Relaxed structures: P-6m2 InSe(0001) on Fd-3m Ge(111)

1 cell of InSe(0001) on 1 of Ge(111), with [2-1-10] along [10-1]; the film is strained by −0.6% and −0.6% in the plane and +0.6% along its normal. The learned potential PET-MAD placed the film on the substrate, for up to three pairs of terminations. DFT then relaxed up to 6 Å on each side of the interface, with the rest of the substrate held and the rest of the film rigid, and the same atoms of each slab alone.

The strained slab of P-6m2 InSe(0001) alone (8 In and 8 Se atoms), relaxed in r2SCAN+rVV10:
16
Lattice="4.0008 0 0 -2.0004 3.4648 0 0 0 44.8" pbc="T T F"
Se 3.991 0.009 6.975
In 1.99 1.164 8.26
In 1.983 1.17 11.053
Se 3.984 0.015 12.333
Se 1.982 1.178 15.475
In -0.019 2.333 16.756
In -0.017 2.324 19.544
Se 1.984 1.168 20.826
Se 3.982 0.025 23.97
In 1.982 1.179 25.252
In 1.983 1.17 28.04
Se 3.984 0.015 29.325
Se 1.982 1.178 32.467
In -0.019 2.333 33.748
In -0.022 2.344 36.542
Se 1.98 1.189 37.825
